Relaxed structures: Sr5Ga9

One point defect at a time was put into Sr5Ga9: Ga vacancy (3-fold site); Sr vacancy (18-fold site). The perfect cell has 42 atoms. Its lattice was held, and the atoms relaxed.

Sr5Ga9 (C2/m), relaxed in r2SCAN:
{"group": "C2/m", "cell": {"a": 10.012, "b": 5.781, "c": 12.008, "beta": 106.14}, "sites": [["Ga", "2d", 0, 0.5, 0.5], ["Ga", "4i", 0.1238, 0.5, 0.8715], ["Ga", "4i", 0.2396, 0.5, 0.699], ["Ga", "8j", 0.0203, 0.2399, 0.301], ["Sr", "2a", 0, 0, 0], ["Sr", "4i", 0.1829, 0, 0.5486], ["Sr", "4i", 0.2162, 0.5, 0.1488]]}

Sr5Ga9 (C2/m), relaxed in PBEsol:
{"group": "C2/m", "cell": {"a": 9.906, "b": 5.719, "c": 11.916, "beta": 106.09}, "sites": [["Ga", "2d", 0, 0.5, 0.5], ["Ga", "4i", 0.1249, 0.5, 0.8746], ["Ga", "4i", 0.2393, 0.5, 0.6989], ["Ga", "8j", 0.0202, 0.2403, 0.301], ["Sr", "2a", 0, 0, 0], ["Sr", "4i", 0.1831, 0, 0.5492], ["Sr", "4i", 0.2165, 0.5, 0.1495]]}

Sr5Ga9 (C2/m), relaxed in r2SCAN+rVV10:
{"group": "C2/m", "cell": {"a": 9.957, "b": 5.749, "c": 11.948, "beta": 106.13}, "sites": [["Ga", "2d", 0, 0.5, 0.5], ["Ga", "4i", 0.1241, 0.5, 0.8722], ["Ga", "4i", 0.2397, 0.5, 0.699], ["Ga", "8j", 0.0203, 0.2398, 0.301], ["Sr", "2a", 0, 0, 0], ["Sr", "4i", 0.183, 0, 0.549], ["Sr", "4i", 0.2162, 0.5, 0.1489]]}

A neutral Ga vacancy (3-fold site) in Sr5Ga9 (C2/m), 42-atom cell, relaxed in r2SCAN:
41
Lattice="0 10.0122 0 8.6708 5.0061 0 -2.8903 -1.6687 -11.5344" pbc="T T T"
Sr 0.094 3.391 -11.531
Ga 2.889 1.67 -10.048
Ga 0 6.673 -10.048
Sr -0.005 -0.003 -9.799
Sr 2.906 5.015 -9.812
Sr 5.776 10.009 -9.799
Ga -1.466 2.491 -8.127
Ga 1.347 2.538 -8.092
Ga 4.415 2.576 -8.091
Ga -0.019 4.903 -8.092
Ga 5.783 5.019 -8.119
Ga 1.548 7.542 -8.091
Ga 4.348 7.504 -8.119
Ga -1.527 7.578 -8.089
Ga 2.909 9.907 -8.089
Sr -0.019 0.012 -6.34
Sr 2.907 5.016 -6.342
Sr 5.781 9.99 -6.34
Ga 5.777 6.673 -5.814
Ga 2.89 1.67 -5.749
Ga 0.001 6.674 -5.749
Sr 0.018 3.348 -5.183
Sr 2.871 8.356 -5.186
Sr 5.782 13.327 -5.186
Ga 1.383 0.804 -3.457
Ga 2.882 3.408 -3.461
Ga 1.502 5.799 -3.461
Ga 7.168 10.808 -3.457
Ga 4.28 5.808 -3.433
Ga 7.307 5.796 -3.442
Ga 0 8.391 -3.447
Ga 5.783 8.437 -3.442
Ga 4.376 10.822 -3.447
Sr -0.005 3.335 -1.667
Sr 5.78 3.344 -1.723
Sr 2.896 8.339 -1.723
Ga 5.827 6.701 -1.451
Ga 2.845 1.699 -1.443
Ga 0.004 6.62 -1.443
Sr 0.012 9.883 -0.018
Sr 5.675 10.087 -0.018

A neutral Ga vacancy (3-fold site) in Sr5Ga9 (C2/m), 42-atom cell, relaxed in PBEsol:
41
Lattice="0 9.9056 0 8.5785 4.9528 0 -2.8595 -1.6509 -11.4491" pbc="T T T"
Ga 2.858 1.652 -10.013
Ga 0 6.602 -10.013
Sr -0.009 0.001 -9.727
Sr 2.879 4.964 -9.735
Sr 5.715 9.897 -9.727
Ga -1.449 2.465 -8.057
Ga 5.72 4.97 -8.056
Ga 4.305 7.421 -8.056
Ga 1.339 2.51 -8.029
Ga 4.363 2.542 -8.029
Ga -0.016 4.858 -8.029
Ga -1.505 7.491 -8.027
Ga 1.523 7.461 -8.029
Ga 2.876 9.81 -8.027
Sr -0.017 0.012 -6.299
Sr 2.874 4.961 -6.301
Sr 5.721 9.885 -6.299
Ga 2.86 1.652 -5.718
Ga 0.001 6.603 -5.718
Ga 5.717 6.603 -5.729
Sr 0.02 3.313 -5.133
Sr 2.838 8.269 -5.145
Sr 5.721 13.182 -5.145
Ga 1.368 0.801 -3.433
Ga 2.851 3.369 -3.436
Ga 1.484 5.738 -3.436
Ga 4.233 5.746 -3.416
Ga 7.224 5.741 -3.419
Ga -0.002 8.305 -3.432
Ga 5.724 8.338 -3.419
Ga 4.332 10.705 -3.432
Ga 7.096 10.69 -3.433
Sr 5.718 3.304 -1.721
Sr 2.86 8.253 -1.721
Sr -0.002 3.301 -1.632
Ga 2.827 1.672 -1.406
Ga 0.002 6.565 -1.406
Ga 5.752 6.623 -1.412
Sr 2.959 5.01 -0.006
Sr 0.006 9.777 -0.021
Sr 5.611 9.975 -0.021

A neutral Ga vacancy (3-fold site) in Sr5Ga9 (C2/m), 42-atom cell, relaxed in r2SCAN+rVV10:
41
Lattice="0 9.9571 0 8.6231 4.9785 0 -2.8744 -1.6595 -11.4779" pbc="T T T"
Sr 0.091 3.372 -11.473
Ga 2.873 1.661 -10.007
Ga 0 6.636 -10.007
Sr -0.006 -0.002 -9.752
Sr 2.891 4.988 -9.764
Sr 5.744 9.953 -9.752
Ga -1.455 2.479 -8.089
Ga 1.341 2.525 -8.051
Ga 4.39 2.56 -8.051
Ga -0.017 4.878 -8.051
Ga 5.751 4.99 -8.083
Ga 1.537 7.5 -8.051
Ga 4.322 7.464 -8.083
Ga -1.517 7.534 -8.049
Ga 2.892 9.855 -8.049
Sr -0.018 0.011 -6.312
Sr 2.89 4.988 -6.314
Sr 5.75 9.936 -6.312
Ga 5.745 6.636 -5.787
Ga 2.874 1.661 -5.723
Ga 0.001 6.637 -5.723
Sr 0.017 3.329 -5.154
Sr 2.856 8.31 -5.159
Sr 5.75 13.254 -5.159
Ga 1.374 0.8 -3.44
Ga 2.866 3.389 -3.444
Ga 1.494 5.766 -3.444
Ga 4.257 5.777 -3.419
Ga 7.266 5.766 -3.426
Ga -0.001 8.347 -3.431
Ga 5.752 8.388 -3.426
Ga 7.129 10.747 -3.44
Ga 4.354 10.762 -3.431
Sr 5.748 3.325 -1.715
Sr 2.879 8.294 -1.715
Sr -0.005 3.316 -1.647
Ga 2.831 1.689 -1.43
Ga 0.004 6.586 -1.43
Ga 5.793 6.663 -1.438
Sr 0.011 9.831 -0.014
Sr 5.645 10.029 -0.014

A neutral Sr vacancy (18-fold site) in Sr5Ga9 (C2/m), 42-atom cell, relaxed in r2SCAN:
{"group": "C2/m", "cell": {"a": 10.012, "b": 17.342, "c": 12.008, "beta": 106.14}, "sites": [["Ga", "2d", 0, 0.5, 0.5], ["Ga", "4h", 0, 0.1678, 0.5], ["Ga", "4i", 0.1088, 0.5, 0.8669], ["Ga", "4i", 0.2339, 0.5, 0.6955], ["Ga", "8j", 0.0189, 0.2551, 0.3012], ["Ga", "8j", 0.0192, 0.083, 0.3055], ["Ga", "8j", 0.0235, 0.4133, 0.3022], ["Ga", "8j", 0.1299, 0.1738, 0.867], ["Ga", "8j", 0.2408, 0.1684, 0.6975], ["Sr", "4g", 0, 0.3336, 0], ["Sr", "4i", 0.1839, 0, 0.5512], ["Sr", "4i", 0.2386, 0.5, 0.1396], ["Sr", "8j", 0.1838, 0.3333, 0.5513], ["Sr", "8j", 0.2003, 0.1542, 0.1391]]}

A neutral Sr vacancy (18-fold site) in Sr5Ga9 (C2/m), 42-atom cell, relaxed in PBEsol:
{"group": "C2/m", "cell": {"a": 9.906, "b": 17.157, "c": 11.916, "beta": 106.09}, "sites": [["Ga", "2d", 0, 0.5, 0.5], ["Ga", "4h", 0, 0.1678, 0.5], ["Ga", "4i", 0.1098, 0.5, 0.87], ["Ga", "4i", 0.2349, 0.5, 0.6961], ["Ga", "8j", 0.0189, 0.2548, 0.3016], ["Ga", "8j", 0.0193, 0.0824, 0.3047], ["Ga", "8j", 0.0232, 0.4135, 0.3024], ["Ga", "8j", 0.1309, 0.1738, 0.87], ["Ga", "8j", 0.2404, 0.1683, 0.6973], ["Sr", "4g", 0, 0.3335, 0], ["Sr", "4i", 0.184, 0, 0.5517], ["Sr", "4i", 0.2371, 0.5, 0.1408], ["Sr", "8j", 0.184, 0.3334, 0.5517], ["Sr", "8j", 0.2016, 0.1549, 0.1405]]}

A neutral Sr vacancy (18-fold site) in Sr5Ga9 (C2/m), 42-atom cell, relaxed in r2SCAN+rVV10:
{"group": "C2/m", "cell": {"a": 9.957, "b": 17.246, "c": 11.948, "beta": 106.13}, "sites": [["Ga", "2d", 0, 0.5, 0.5], ["Ga", "4h", 0, 0.1678, 0.5], ["Ga", "4i", 0.1091, 0.5, 0.8676], ["Ga", "4i", 0.2343, 0.5, 0.6957], ["Ga", "8j", 0.0189, 0.2551, 0.3013], ["Ga", "8j", 0.0192, 0.0828, 0.3052], ["Ga", "8j", 0.0234, 0.4133, 0.3021], ["Ga", "8j", 0.13, 0.1738, 0.8676], ["Ga", "8j", 0.2408, 0.1684, 0.6976], ["Sr", "4g", 0, 0.3336, 0], ["Sr", "4i", 0.1839, 0, 0.5513], ["Sr", "4i", 0.238, 0.5, 0.1399], ["Sr", "8j", 0.1839, 0.3334, 0.5514], ["Sr", "8j", 0.2007, 0.1545, 0.1394]]}
